Relaxed structures: P63/mmc C(0001) on Pmn21 Ag3PS4(010)

18 cells of C(0001) on 2 of Ag3PS4(010), with [11-20] along [100]; the film is strained by +2.6% and +1.7% in the plane and +0.4% along its normal. The learned potential PET-MAD placed the film on the substrate, for up to three pairs of terminations. DFT then relaxed up to 6 Å on each side of the interface, with the rest of the substrate held and the rest of the film rigid, and the same atoms of each slab alone.

The interface (Ag48C144P16S64), relaxed in r2SCAN+rVV10:
272
Lattice="0 7.5571 0 -12.9774 0 0 0 0 53.76" pbc="T T F"
S -6.92 2.116 7.137
S -0.432 2.116 7.137
S -6.921 5.45 7.144
S -0.432 5.45 7.144
Ag -9.123 1.743 8.116
Ag -2.635 1.743 8.116
Ag -9.127 5.804 8.127
Ag -2.638 5.804 8.127
P -12.803 3.782 8.18
S -10.75 3.775 8.18
P -6.315 3.782 8.18
S -4.261 3.775 8.18
Ag -6.659 0.006 8.599
Ag -0.17 0.006 8.599
S -10.489 0 9.189
S -4 0 9.189
S -7.201 3.778 10.074
S -0.712 3.778 10.074
Ag -9.858 3.776 10.575
Ag -3.369 3.776 10.575
P -9.559 0 11.035
P -3.07 0 11.035
S -7.51 7.554 11.013
S -1.022 7.554 11.013
Ag -12.65 2.185 11.686
Ag -6.161 2.185 11.686
Ag -12.65 5.371 11.687
Ag -6.161 5.371 11.687
S -10.201 1.675 12.044
S -3.712 1.675 12.044
S -10.201 5.882 12.044
S -3.712 5.882 12.044
S -6.957 2.103 14.172
S -0.468 2.103 14.172
S -6.957 5.454 14.172
S -0.468 5.454 14.172
Ag -9.396 1.687 14.49
Ag -2.907 1.687 14.49
Ag -9.396 5.87 14.49
Ag -2.907 5.87 14.49
P -12.811 3.778 15.197
S -10.771 3.778 15.214
P -6.322 3.778 15.197
S -4.282 3.778 15.214
Ag -6.51 0 15.533
Ag -0.021 0 15.533
S -10.432 0 16.012
S -3.943 0 16.012
S -7.188 3.778 17.059
S -0.699 3.778 17.059
Ag -9.754 3.778 17.538
Ag -3.265 3.778 17.538
P -9.566 0 17.874
S -7.527 0 17.857
P -3.078 0 17.874
S -1.038 0 17.857
Ag -12.64 2.092 18.58
Ag -6.152 2.092 18.58
Ag -12.64 5.465 18.58
Ag -6.152 5.465 18.58
S -10.201 1.675 18.898
S -3.712 1.675 18.898
S -10.201 5.882 18.898
S -3.712 5.882 18.898
S -6.957 2.103 21.027
S -0.468 2.103 21.027
S -6.957 5.454 21.027
S -0.468 5.454 21.027
Ag -9.396 1.687 21.345
Ag -2.907 1.687 21.345
Ag -9.396 5.87 21.345
Ag -2.907 5.87 21.345
P -12.811 3.778 22.051
S -10.771 3.778 22.069
P -6.322 3.778 22.051
S -4.282 3.778 22.069
Ag -6.51 0 22.387
Ag -0.021 0 22.387
S -10.432 0 22.867
S -3.943 0 22.867
S -7.188 3.778 23.913
S -0.699 3.778 23.913
Ag -9.754 3.778 24.393
Ag -3.265 3.778 24.393
P -9.566 0 24.729
S -7.527 0 24.711
P -3.078 0 24.729
S -1.038 0 24.711
Ag -12.64 2.092 25.435
Ag -6.152 2.092 25.435
Ag -12.64 5.465 25.435
Ag -6.152 5.465 25.435
S -10.201 1.675 25.753
S -3.712 1.675 25.753
S -10.201 5.882 25.753
S -3.712 5.882 25.753
S -6.957 2.103 27.881
S -0.468 2.103 27.881
S -6.957 5.454 27.881
S -0.468 5.454 27.881
Ag -9.404 1.674 28.209
Ag -2.918 1.676 28.211
Ag -9.404 5.885 28.207
Ag -2.917 5.89 28.211
P -12.815 3.778 28.897
S -10.77 3.779 28.93
P -6.325 3.779 28.899
S -4.279 3.781 28.948
Ag -6.538 0 29.316
Ag -0.042 7.556 29.312
S -10.416 -0.001 29.755
S -3.934 0.004 29.761
S -7.262 3.78 30.744
S -0.78 3.78 30.739
Ag -9.89 3.77 31.335
Ag -3.414 3.782 31.367
P -3.078 0.007 31.65
P -9.564 7.55 31.647
S -1.013 0.016 31.684
S -7.499 7.549 31.69
Ag -12.418 2.041 31.897
Ag -5.936 2.024 31.9
Ag -12.433 5.549 31.877
Ag -5.927 5.522 31.912
S -10.152 1.662 32.692
S -3.665 1.667 32.71
S -10.16 5.878 32.685
S -3.656 5.901 32.711
C -11.316 0.15 35.894
C -4.108 0.149 35.883
C -2.666 0.146 35.87
C -12.758 0.152 35.866
C -8.434 0.153 35.89
C -6.991 0.15 35.871
C -10.595 1.408 35.905
C -9.153 1.413 35.899
C -6.269 1.409 35.867
C -4.828 1.408 35.88
C -1.948 1.407 35.864
C -0.505 1.409 35.857
C -12.758 2.667 35.859
C -11.315 2.667 35.88
C -8.432 2.671 35.873
C -6.989 2.669 35.86
C -4.103 2.665 35.876
C -2.661 2.67 35.872
C -10.598 3.929 35.873
C -9.155 3.929 35.869
C -6.27 3.929 35.857
C -4.826 3.924 35.868
C -1.943 3.932 35.865
C -0.5 3.928 35.856
C -12.757 5.189 35.86
C -11.314 5.192 35.88
C -8.434 5.189 35.871
C -6.991 5.189 35.86
C -4.109 5.186 35.883
C -2.667 5.189 35.878
C -9.151 6.449 35.898
C -6.27 6.449 35.866
C -4.828 6.447 35.883
C -1.942 6.445 35.867
C -0.5 6.449 35.859
C -10.592 6.45 35.903
C -11.364 0.134 39.247
C -9.921 0.134 39.247
C -7.037 0.134 39.245
C -5.594 0.138 39.243
C -2.708 0.139 39.244
C -1.265 0.136 39.243
C -12.078 1.397 39.247
C -9.197 1.391 39.247
C -7.754 1.395 39.245
C -4.871 1.396 39.243
C -3.429 1.398 39.244
C -0.544 1.394 39.245
C -11.355 2.655 39.245
C -9.912 2.654 39.246
C -7.036 2.656 39.245
C -5.593 2.655 39.245
C -2.709 2.658 39.244
C -1.266 2.653 39.243
C -12.083 3.911 39.245
C -9.195 3.915 39.245
C -7.753 3.917 39.243
C -4.874 3.915 39.244
C -3.431 3.917 39.243
C -0.548 3.913 39.245
C -11.364 5.171 39.247
C -9.922 5.171 39.247
C -7.033 5.177 39.244
C -5.591 5.176 39.244
C -2.712 5.177 39.244
C -1.27 5.172 39.245
C -12.083 6.431 39.245
C -9.202 6.43 39.247
C -7.76 6.433 39.246
C -4.872 6.437 39.245
C -3.429 6.438 39.245
C -0.549 6.431 39.244
C -12.814 0.125 42.626
C -11.371 0.125 42.626
C -8.488 0.125 42.626
C -7.045 0.125 42.626
C -4.162 0.125 42.626
C -2.72 0.125 42.626
C -10.651 1.384 42.626
C -9.208 1.384 42.626
C -6.325 1.384 42.626
C -4.882 1.384 42.626
C -1.999 1.384 42.626
C -0.557 1.384 42.626
C -12.814 2.644 42.626
C -11.371 2.644 42.626
C -8.488 2.644 42.626
C -7.045 2.644 42.626
C -4.162 2.644 42.626
C -2.72 2.644 42.626
C -10.651 3.903 42.626
C -9.208 3.903 42.626
C -6.325 3.903 42.626
C -4.882 3.903 42.626
C -1.999 3.903 42.626
C -0.557 3.903 42.626
C -12.814 5.163 42.626
C -11.371 5.163 42.626
C -8.488 5.163 42.626
C -7.045 5.163 42.626
C -4.162 5.163 42.626
C -2.72 5.163 42.626
C -10.651 6.422 42.626
C -9.208 6.422 42.626
C -6.325 6.422 42.626
C -4.882 6.422 42.626
C -1.999 6.422 42.626
C -0.557 6.422 42.626
C -11.387 0.115 46.16
C -9.944 0.115 46.161
C -7.061 0.115 46.16
C -5.618 0.115 46.161
C -2.735 0.115 46.16
C -1.292 0.115 46.161
C -12.107 1.375 46.161
C -9.224 1.375 46.16
C -7.781 1.375 46.161
C -4.898 1.375 46.16
C -3.455 1.375 46.161
C -0.572 1.375 46.16
C -11.387 2.634 46.16
C -9.944 2.634 46.161
C -7.061 2.634 46.16
C -5.618 2.634 46.161
C -2.735 2.634 46.16
C -1.292 2.634 46.161
C -12.107 3.894 46.161
C -9.224 3.894 46.16
C -7.781 3.894 46.161
C -4.898 3.894 46.16
C -3.455 3.894 46.161
C -0.572 3.894 46.16
C -11.387 5.153 46.16
C -9.944 5.153 46.161
C -7.061 5.153 46.16
C -5.618 5.153 46.161
C -2.735 5.153 46.16
C -1.292 5.153 46.161
C -12.107 6.413 46.161
C -9.224 6.413 46.16
C -7.781 6.413 46.161
C -4.898 6.413 46.16
C -3.455 6.413 46.161
C -0.572 6.413 46.16

The strained slab of P63/mmc C(0001) alone (C144), relaxed in r2SCAN+rVV10:
144
Lattice="0 7.5571 0 -12.9774 0 0 0 0 24" pbc="T T F"
C -12.679 0.141 6.726
C -11.236 0.141 6.725
C -8.354 0.141 6.726
C -6.911 0.141 6.725
C -4.028 0.141 6.726
C -2.585 0.141 6.725
C -10.517 1.401 6.726
C -9.074 1.4 6.725
C -6.191 1.401 6.726
C -4.748 1.4 6.725
C -1.865 1.4 6.726
C -0.422 1.4 6.725
C -12.68 2.66 6.726
C -11.237 2.66 6.725
C -8.354 2.66 6.726
C -6.911 2.66 6.725
C -4.028 2.66 6.726
C -2.585 2.66 6.725
C -10.517 3.919 6.726
C -9.074 3.919 6.725
C -6.191 3.919 6.726
C -4.748 3.919 6.725
C -1.865 3.919 6.726
C -0.422 3.919 6.725
C -12.679 5.179 6.726
C -11.236 5.179 6.725
C -8.354 5.179 6.726
C -6.911 5.179 6.725
C -4.028 5.179 6.726
C -2.585 5.179 6.725
C -10.516 6.438 6.726
C -9.073 6.438 6.725
C -6.191 6.438 6.726
C -4.748 6.438 6.725
C -1.865 6.438 6.726
C -0.422 6.438 6.725
C -11.225 0.153 10.257
C -9.782 0.153 10.257
C -6.899 0.152 10.257
C -5.456 0.153 10.257
C -2.573 0.153 10.257
C -1.13 0.153 10.257
C -11.945 1.412 10.257
C -9.062 1.412 10.257
C -7.619 1.412 10.257
C -4.736 1.412 10.257
C -3.293 1.412 10.257
C -0.41 1.412 10.257
C -11.225 2.672 10.257
C -9.782 2.672 10.257
C -6.899 2.672 10.257
C -5.456 2.672 10.257
C -2.573 2.672 10.257
C -1.13 2.672 10.257
C -11.945 3.931 10.257
C -9.062 3.931 10.257
C -7.619 3.931 10.257
C -4.736 3.931 10.257
C -3.293 3.931 10.257
C -0.41 3.931 10.257
C -11.225 5.191 10.257
C -9.782 5.191 10.257
C -6.899 5.191 10.257
C -5.456 5.191 10.257
C -2.573 5.191 10.257
C -1.13 5.191 10.257
C -11.945 6.45 10.257
C -9.062 6.45 10.257
C -7.619 6.45 10.257
C -4.736 6.45 10.257
C -3.293 6.45 10.257
C -0.41 6.45 10.257
C -12.67 0.148 13.741
C -11.227 0.148 13.741
C -8.344 0.148 13.741
C -6.901 0.148 13.741
C -4.018 0.148 13.741
C -2.575 0.148 13.741
C -10.507 1.408 13.741
C -9.064 1.407 13.741
C -6.181 1.408 13.741
C -4.738 1.407 13.741
C -1.855 1.408 13.741
C -0.412 1.407 13.741
C -12.67 2.667 13.741
C -11.227 2.667 13.741
C -8.344 2.667 13.741
C -6.901 2.667 13.741
C -4.018 2.667 13.741
C -2.575 2.667 13.741
C -10.507 3.927 13.741
C -9.064 3.926 13.741
C -6.181 3.927 13.741
C -4.738 3.926 13.741
C -1.855 3.927 13.741
C -0.412 3.926 13.741
C -12.67 5.186 13.741
C -11.227 5.186 13.741
C -8.344 5.186 13.741
C -6.901 5.186 13.741
C -4.018 5.186 13.741
C -2.575 5.186 13.741
C -10.507 6.446 13.741
C -9.064 6.446 13.741
C -6.181 6.446 13.741
C -4.738 6.446 13.741
C -1.855 6.446 13.741
C -0.412 6.446 13.741
C -11.243 0.139 17.275
C -9.8 0.139 17.275
C -6.917 0.139 17.275
C -5.474 0.139 17.275
C -2.591 0.139 17.275
C -1.148 0.139 17.275
C -11.963 1.398 17.275
C -9.08 1.398 17.275
C -7.637 1.398 17.275
C -4.754 1.398 17.275
C -3.311 1.398 17.275
C -0.428 1.398 17.275
C -11.243 2.658 17.275
C -9.8 2.658 17.275
C -6.917 2.658 17.275
C -5.474 2.658 17.275
C -2.591 2.658 17.275
C -1.148 2.658 17.275
C -11.963 3.917 17.275
C -9.08 3.917 17.275
C -7.637 3.917 17.275
C -4.754 3.917 17.275
C -3.311 3.917 17.275
C -0.428 3.917 17.275
C -11.243 5.177 17.275
C -9.8 5.176 17.275
C -6.917 5.177 17.275
C -5.474 5.176 17.275
C -2.591 5.177 17.275
C -1.148 5.176 17.275
C -11.963 6.436 17.275
C -9.08 6.436 17.275
C -7.637 6.436 17.275
C -4.754 6.436 17.275
C -3.311 6.436 17.275
C -0.428 6.436 17.275
